Relaxed structures from a DFT study of Be on Ru's site at the coherent twin boundary on (10-11) in Ru (P63/mmc)

They can include metastable forms and reference structures, such as a clean host or a free molecule. Learned potentials proposed many of the starting structures, and made any amorphous part.

A guest at one site (BeRu251), relaxed in r2SCAN:
252
Lattice="0 -9.7272 0 9.465 4.8636 0 0 0 37.0777" pbc="T T T"
Ru 5.41 -4.65 0.802
Ru 2.704 -4.641 0.827
Ru 8.113 -4.646 0.806
Ru 1.373 0.221 0.795
Ru 4.036 0.221 0.795
Ru 6.761 0.218 0.806
Ru 9.464 0.213 0.802
Ru 0.012 -7.263 1.139
Be 2.704 -7.262 1.14
Ru 1.353 -2.401 1.144
Ru 4.055 -2.401 1.144
Ru 6.78 -2.402 1.144
Ru 5.397 2.464 1.139
Ru 8.093 2.461 1.144
Ru 1.375 -5.766 2.841
Ru 4.034 -5.766 2.841
Ru 5.412 -0.917 2.842
Ru 9.462 3.946 2.842
Ru 6.76 -5.773 2.852
Ru 2.704 -0.903 2.852
Ru 8.114 -0.91 2.852
Ru 1.365 -8.388 3.193
Ru 0 -3.53 3.198
Ru 2.704 -3.54 3.189
Ru 5.408 -3.53 3.198
Ru 8.113 -3.531 3.195
Ru 4.044 1.339 3.193
Ru 6.761 1.333 3.195
Ru 2.704 -6.907 4.912
Ru 5.41 -6.908 4.913
Ru 1.354 -2.044 4.916
Ru 4.055 -2.044 4.916
Ru 6.757 -2.04 4.916
Ru 9.463 -2.044 4.913
Ru 8.117 2.824 4.916
Ru 0.013 -9.513 5.221
Ru 1.349 -4.658 5.234
Ru 4.059 -4.658 5.234
Ru 6.761 -4.661 5.234
Ru 2.704 0.194 5.232
Ru 5.396 0.215 5.221
Ru 8.112 0.202 5.234
Ru 1.353 -8.029 6.938
Ru 0 -3.172 6.935
Ru 2.704 -3.181 6.929
Ru 5.408 -3.172 6.935
Ru 8.115 -3.169 6.93
Ru 4.056 1.698 6.938
Ru 6.759 1.694 6.93
Ru 2.704 -5.761 7.319
Ru -0.001 -5.749 7.324
Ru 5.409 -5.749 7.324
Ru 1.351 -0.879 7.327
Ru 4.057 -0.879 7.327
Ru 6.76 -0.883 7.326
Ru 8.113 3.98 7.326
Ru 0.001 -9.183 9.211
Ru 1.352 -6.942 9.214
Ru 4.056 -6.942 9.214
Ru 1.351 -4.319 9.214
Ru 4.057 -4.319 9.214
Ru 6.76 -4.32 9.211
Ru 0 -2.078 9.21
Ru 2.704 -2.08 9.208
Ru 5.409 -2.078 9.21
Ru 8.113 -2.081 9.211
Ru 2.704 0.543 9.208
Ru 5.407 0.544 9.211
Ru 8.113 0.544 9.211
Ru 6.761 2.783 9.211
Ru -0.001 -5.749 11.099
Ru 2.704 -5.748 11.098
Ru 5.409 -5.749 11.099
Ru 1.353 -0.886 11.099
Ru 4.056 -0.886 11.099
Ru 6.761 -0.886 11.099
Ru 8.113 3.977 11.099
Ru 1.352 -8.035 11.491
Ru 0.001 -3.171 11.489
Ru 2.704 -3.17 11.489
Ru 5.408 -3.171 11.489
Ru 8.113 -3.171 11.49
Ru 4.057 1.693 11.491
Ru 6.761 1.693 11.49
Ru 0 -9.524 13.189
Ru 1.352 -4.661 13.191
Ru 4.056 -4.661 13.191
Ru 6.76 -4.661 13.19
Ru 2.704 0.203 13.189
Ru 5.409 0.203 13.189
Ru 8.113 0.202 13.19
Ru 0 -6.908 13.511
Ru 2.704 -6.907 13.511
Ru 5.409 -6.908 13.511
Ru 1.352 -2.044 13.51
Ru 4.057 -2.044 13.51
Ru 6.761 -2.044 13.511
Ru 8.113 2.819 13.511
Ru 1.352 -8.393 15.233
Ru 0 -3.53 15.233
Ru 2.704 -3.53 15.232
Ru 5.408 -3.53 15.233
Ru 8.113 -3.53 15.232
Ru 4.057 1.334 15.233
Ru 6.761 1.334 15.232
Ru 1.352 -5.772 15.579
Ru 4.057 -5.772 15.579
Ru 6.761 -5.772 15.579
Ru 0 -0.908 15.579
Ru 2.704 -0.908 15.579
Ru 5.408 -0.908 15.579
Ru 8.113 -0.908 15.579
Ru 0 -7.267 17.287
Ru 2.704 -7.266 17.287
Ru 1.352 -2.403 17.287
Ru 4.057 -2.403 17.287
Ru 6.761 -2.403 17.287
Ru 5.408 2.461 17.287
Ru 8.113 2.461 17.287
Ru 0 -4.648 17.628
Ru 2.704 -4.647 17.628
Ru 5.409 -4.648 17.628
Ru 8.113 -4.648 17.628
Ru 1.352 0.216 17.628
Ru 4.056 0.216 17.628
Ru 6.761 0.216 17.628
Ru 1.352 -6.138 19.343
Ru 4.056 -6.138 19.343
Ru 6.761 -6.138 19.343
Ru 0 -1.274 19.343
Ru 2.704 -1.274 19.343
Ru 5.408 -1.274 19.343
Ru 8.113 -1.274 19.343
Ru 0 -8.383 19.684
Ru 1.352 -3.519 19.684
Ru 4.056 -3.519 19.684
Ru 6.761 -3.519 19.684
Ru 2.704 1.345 19.684
Ru 5.408 1.344 19.684
Ru 8.113 1.345 19.684
Ru 0 -5.014 21.392
Ru 2.704 -5.013 21.392
Ru 5.409 -5.014 21.392
Ru 8.113 -5.013 21.392
Ru 1.352 -0.15 21.392
Ru 4.056 -0.15 21.392
Ru 6.761 -0.15 21.392
Ru 1.352 -7.256 21.739
Ru 4.056 -7.256 21.739
Ru 0 -2.392 21.739
Ru 2.704 -2.392 21.738
Ru 5.409 -2.392 21.739
Ru 8.113 -2.392 21.739
Ru 6.761 2.472 21.739
Ru 0 -8.742 23.46
Ru 1.352 -3.878 23.46
Ru 4.056 -3.878 23.46
Ru 6.761 -3.878 23.461
Ru 2.704 0.986 23.461
Ru 5.408 0.986 23.46
Ru 8.113 0.986 23.461
Ru 0 -6.125 23.781
Ru 2.704 -6.124 23.781
Ru 5.409 -6.125 23.781
Ru 1.352 -1.261 23.781
Ru 4.056 -1.261 23.781
Ru 6.761 -1.26 23.781
Ru 8.112 3.603 23.781
Ru 1.353 -7.614 25.481
Ru 4.056 -7.614 25.481
Ru -0.001 -2.751 25.481
Ru 2.704 -2.751 25.482
Ru 5.409 -2.751 25.481
Ru 8.113 -2.751 25.481
Ru 6.76 2.113 25.481
Ru 1.352 -5.036 25.872
Ru 4.056 -5.036 25.872
Ru 6.761 -5.036 25.872
Ru 0 -0.174 25.873
Ru 2.704 -0.173 25.872
Ru 5.408 -0.174 25.873
Ru 8.112 -0.172 25.872
Ru 1.352 -8.706 27.759
Ru 0 -6.466 27.761
Ru 2.704 -6.465 27.76
Ru 5.409 -6.466 27.761
Ru 0 -3.842 27.76
Ru 2.704 -3.842 27.76
Ru 5.408 -3.842 27.76
Ru 8.112 -3.842 27.76
Ru 1.352 -1.602 27.759
Ru 4.056 -1.602 27.759
Ru 6.761 -1.601 27.759
Ru 4.057 1.021 27.759
Ru 6.761 1.022 27.76
Ru 8.113 3.262 27.759
Ru 1.351 -5.037 29.647
Ru 4.057 -5.037 29.647
Ru 6.76 -5.037 29.647
Ru 0 -0.171 29.648
Ru 2.704 -0.174 29.647
Ru 5.408 -0.171 29.648
Ru 8.113 -0.173 29.647
Ru 1.351 -7.615 30.036
Ru 4.058 -7.615 30.036
Ru 0.001 -2.753 30.04
Ru 2.704 -2.752 30.039
Ru 5.408 -2.753 30.04
Ru 8.112 -2.75 30.038
Ru 6.762 2.114 30.038
Ru 0 -6.125 31.742
Ru 2.704 -6.127 31.734
Ru 5.408 -6.125 31.742
Ru 1.352 -1.261 31.736
Ru 4.057 -1.261 31.736
Ru 6.76 -1.262 31.738
Ru 8.113 3.602 31.738
Ru -0.001 -8.743 32.059
Ru 1.353 -3.882 32.056
Ru 4.055 -3.882 32.056
Ru 6.759 -3.877 32.059
Ru 2.704 0.993 32.062
Ru 5.409 0.984 32.059
Ru 8.115 0.986 32.059
Ru 1.355 -7.259 33.776
Ru 4.054 -7.259 33.776
Ru 0.001 -2.387 33.786
Ru 2.704 -2.39 33.777
Ru 5.407 -2.387 33.786
Ru 8.111 -2.392 33.777
Ru 6.762 2.471 33.777
Ru 0.012 -5.025 34.14
Ru 2.704 -5.004 34.13
Ru 5.396 -5.025 34.14
Ru 8.113 -5.01 34.125
Ru 1.352 -0.151 34.124
Ru 4.057 -0.151 34.124
Ru 6.761 -0.146 34.125
Ru 0.002 -8.379 35.833
Ru 1.354 -3.519 35.831
Ru 4.054 -3.519 35.831
Ru 6.761 -3.518 35.829
Ru 2.704 1.332 35.849
Ru 5.407 1.348 35.833
Ru 8.112 1.346 35.829
Ru 1.354 -6.146 36.181
Ru 4.054 -6.146 36.181
Ru 6.762 -6.137 36.169
Ru 0.002 -1.275 36.173
Ru 2.704 -1.261 36.178
Ru 5.406 -1.275 36.173
Ru 8.112 -1.273 36.169

A guest at one site (BeRu251), relaxed in r2SCAN:
252
Lattice="0 -9.7272 0 9.465 4.8636 0 0 0 37.0777" pbc="T T T"
Ru 8.126 -4.651 0.81
Ru 0.001 -4.65 0.804
Ru 2.703 -4.65 0.804
Ru 5.428 -4.648 0.805
Be 1.352 0.212 0.808
Ru 4.043 0.212 0.81
Ru 6.741 0.216 0.805
Ru 1.352 -2.408 1.12
Ru 4.058 -2.401 1.148
Ru 6.762 -2.404 1.143
Ru 5.407 2.459 1.143
Ru 8.111 2.463 1.148
Ru 0.021 -7.271 1.156
Ru 2.683 -7.271 1.156
Ru 1.352 -5.783 2.843
Ru 4.054 -5.771 2.847
Ru 0.003 -0.9 2.84
Ru 2.701 -0.9 2.84
Ru 8.115 -0.908 2.847
Ru 6.759 -5.773 2.851
Ru 5.41 -0.909 2.851
Ru 1.352 -8.379 3.178
Ru 0.002 -3.529 3.196
Ru 2.702 -3.529 3.196
Ru 5.409 -3.53 3.197
Ru 8.115 -3.534 3.193
Ru 4.054 1.329 3.193
Ru 6.76 1.334 3.197
Ru -0.001 -6.906 4.916
Ru 2.705 -6.906 4.916
Ru 5.407 -6.91 4.915
Ru 1.352 -2.054 4.91
Ru 4.044 -2.031 4.9
Ru 6.762 -2.047 4.915
Ru 8.125 2.832 4.9
Ru 0.003 -9.522 5.236
Ru 1.352 -4.663 5.237
Ru 4.056 -4.665 5.227
Ru 6.759 -4.661 5.237
Ru 2.701 0.205 5.236
Ru 5.41 0.203 5.237
Ru 8.113 0.198 5.227
Ru 1.352 -8.04 6.931
Ru 0.001 -3.166 6.936
Ru 2.704 -3.166 6.936
Ru 5.406 -3.171 6.932
Ru 8.113 -3.169 6.932
Ru 4.057 1.694 6.932
Ru 6.764 1.693 6.932
Ru 0 -5.746 7.326
Ru 2.704 -5.746 7.326
Ru 5.408 -5.749 7.324
Ru 1.352 -0.883 7.331
Ru 4.056 -0.886 7.32
Ru 6.761 -0.885 7.324
Ru 8.113 3.977 7.32
Ru 0.001 -9.182 9.214
Ru 1.352 -6.941 9.21
Ru 4.056 -6.943 9.211
Ru 1.352 -4.318 9.211
Ru 4.056 -4.318 9.208
Ru 6.76 -4.319 9.213
Ru 2.706 -2.079 9.213
Ru 5.409 -2.078 9.211
Ru 8.113 -2.079 9.211
Ru 2.704 0.545 9.214
Ru 5.409 0.544 9.213
Ru 8.113 0.545 9.208
Ru 6.76 2.785 9.211
Ru 9.463 2.785 9.213
Ru 0 -5.75 11.1
Ru 2.704 -5.75 11.1
Ru 5.409 -5.749 11.099
Ru 1.352 -0.885 11.099
Ru 4.057 -0.883 11.098
Ru 6.76 -0.886 11.099
Ru 8.112 3.98 11.098
Ru 1.352 -8.034 11.489
Ru 0 -3.17 11.49
Ru 2.704 -3.17 11.49
Ru 5.408 -3.171 11.489
Ru 8.112 -3.169 11.491
Ru 4.057 1.695 11.491
Ru 6.761 1.692 11.489
Ru 0 -9.524 13.19
Ru 1.352 -4.66 13.19
Ru 4.056 -4.66 13.189
Ru 6.76 -4.661 13.19
Ru 2.704 0.203 13.19
Ru 5.409 0.203 13.19
Ru 8.113 0.204 13.189
Ru 0 -6.907 13.511
Ru 2.704 -6.907 13.511
Ru 5.409 -6.907 13.511
Ru 1.352 -2.043 13.51
Ru 4.056 -2.043 13.51
Ru 6.761 -2.043 13.511
Ru 8.113 2.821 13.51
Ru 1.352 -8.393 15.233
Ru 0 -3.529 15.233
Ru 2.704 -3.529 15.233
Ru 5.409 -3.529 15.233
Ru 8.113 -3.529 15.232
Ru 4.056 1.335 15.232
Ru 6.76 1.334 15.233
Ru 1.352 -5.771 15.579
Ru 4.057 -5.771 15.579
Ru 6.761 -5.771 15.579
Ru 0 -0.908 15.579
Ru 2.704 -0.908 15.579
Ru 5.409 -0.908 15.579
Ru 8.113 -0.908 15.579
Ru 0 -7.266 17.287
Ru 2.704 -7.266 17.287
Ru 1.352 -2.402 17.287
Ru 4.056 -2.402 17.287
Ru 6.761 -2.403 17.287
Ru 5.409 2.461 17.287
Ru 8.113 2.461 17.287
Ru 0 -4.647 17.628
Ru 2.704 -4.647 17.628
Ru 5.408 -4.647 17.628
Ru 8.113 -4.647 17.628
Ru 1.352 0.216 17.628
Ru 4.056 0.217 17.628
Ru 6.761 0.216 17.628
Ru 1.352 -6.137 19.343
Ru 4.056 -6.137 19.343
Ru 6.761 -6.137 19.343
Ru 0 -1.274 19.343
Ru 2.704 -1.274 19.343
Ru 5.409 -1.274 19.343
Ru 8.113 -1.274 19.343
Ru 0 -8.382 19.684
Ru 1.352 -3.518 19.684
Ru 4.056 -3.518 19.684
Ru 6.761 -3.518 19.684
Ru 2.704 1.345 19.684
Ru 5.409 1.345 19.684
Ru 8.113 1.345 19.684
Ru 0 -5.013 21.392
Ru 2.704 -5.013 21.392
Ru 5.409 -5.013 21.392
Ru 8.113 -5.013 21.392
Ru 1.352 -0.149 21.392
Ru 4.056 -0.149 21.392
Ru 6.761 -0.15 21.392
Ru 1.352 -7.255 21.739
Ru 4.056 -7.255 21.739
Ru 0 -2.392 21.739
Ru 2.704 -2.392 21.739
Ru 5.409 -2.392 21.739
Ru 8.113 -2.392 21.739
Ru 6.761 2.472 21.739
Ru 0 -8.741 23.461
Ru 1.352 -3.878 23.46
Ru 4.056 -3.877 23.461
Ru 6.761 -3.878 23.461
Ru 2.704 0.986 23.461
Ru 5.408 0.986 23.461
Ru 8.113 0.986 23.461
Ru 0 -6.124 23.781
Ru 2.704 -6.124 23.781
Ru 5.408 -6.124 23.781
Ru 1.352 -1.261 23.781
Ru 4.057 -1.261 23.781
Ru 6.761 -1.26 23.781
Ru 8.113 3.603 23.781
Ru 1.352 -7.614 25.481
Ru 4.056 -7.615 25.481
Ru 0 -2.751 25.482
Ru 2.705 -2.751 25.482
Ru 5.409 -2.75 25.481
Ru 8.113 -2.751 25.481
Ru 6.761 2.113 25.481
Ru 1.352 -5.035 25.872
Ru 4.056 -5.036 25.873
Ru 6.76 -5.036 25.872
Ru 0 -0.173 25.872
Ru 2.704 -0.173 25.872
Ru 5.409 -0.172 25.872
Ru 8.113 -0.173 25.873
Ru 1.352 -8.706 27.76
Ru 2.705 -6.466 27.762
Ru 5.408 -6.465 27.76
Ru 0 -3.842 27.76
Ru 2.704 -3.842 27.76
Ru 5.409 -3.842 27.76
Ru 8.112 -3.843 27.76
Ru 1.352 -1.601 27.759
Ru 4.056 -1.603 27.757
Ru 6.761 -1.602 27.76
Ru 9.464 -1.602 27.762
Ru 4.057 1.02 27.76
Ru 6.761 1.022 27.76
Ru 8.113 3.261 27.757
Ru 1.352 -5.035 29.649
Ru 4.056 -5.037 29.649
Ru 6.76 -5.035 29.647
Ru 0.001 -0.173 29.645
Ru 2.704 -0.173 29.645
Ru 5.41 -0.172 29.647
Ru 8.113 -0.174 29.649
Ru 1.352 -7.613 30.038
Ru 4.056 -7.615 30.037
Ru 0 -2.751 30.038
Ru 2.704 -2.751 30.038
Ru 5.41 -2.752 30.039
Ru 8.113 -2.751 30.037
Ru 6.76 2.111 30.039
Ru 2.706 -6.128 31.735
Ru 5.407 -6.125 31.737
Ru 1.352 -1.253 31.743
Ru 4.057 -1.263 31.739
Ru 6.762 -1.261 31.737
Ru 9.463 -1.265 31.735
Ru 8.112 3.601 31.739
Ru 0 -8.747 32.055
Ru 1.352 -3.869 32.063
Ru 4.056 -3.878 32.058
Ru 6.763 -3.879 32.062
Ru 2.705 0.98 32.055
Ru 5.406 0.984 32.062
Ru 8.113 0.986 32.058
Ru 4.043 -7.268 33.793
Ru 1.352 -7.246 33.782
Ru 2.707 -2.394 33.779
Ru 5.408 -2.391 33.78
Ru 8.126 -2.404 33.793
Ru 6.761 2.473 33.78
Ru 9.463 2.47 33.779
Ru 0.001 -5.013 34.125
Ru 2.703 -5.013 34.125
Ru 5.405 -5.017 34.125
Ru 8.112 -5.013 34.126
Ru 1.352 -0.151 34.128
Ru 6.765 -0.154 34.125
Ru 4.057 -0.15 34.126
Ru 0.011 -8.388 35.833
Ru 1.352 -3.509 35.838
Ru 4.056 -3.518 35.829
Ru 6.762 -3.518 35.83
Ru 2.693 1.339 35.833
Ru 5.407 1.345 35.83
Ru 8.113 1.345 35.829
Ru 1.352 -6.143 36.169
Ru 4.06 -6.129 36.178
Ru 6.761 -6.137 36.17
Ru 0.022 -1.282 36.181
Ru 2.682 -1.282 36.181
Ru 5.408 -1.273 36.17
Ru 8.109 -1.265 36.178
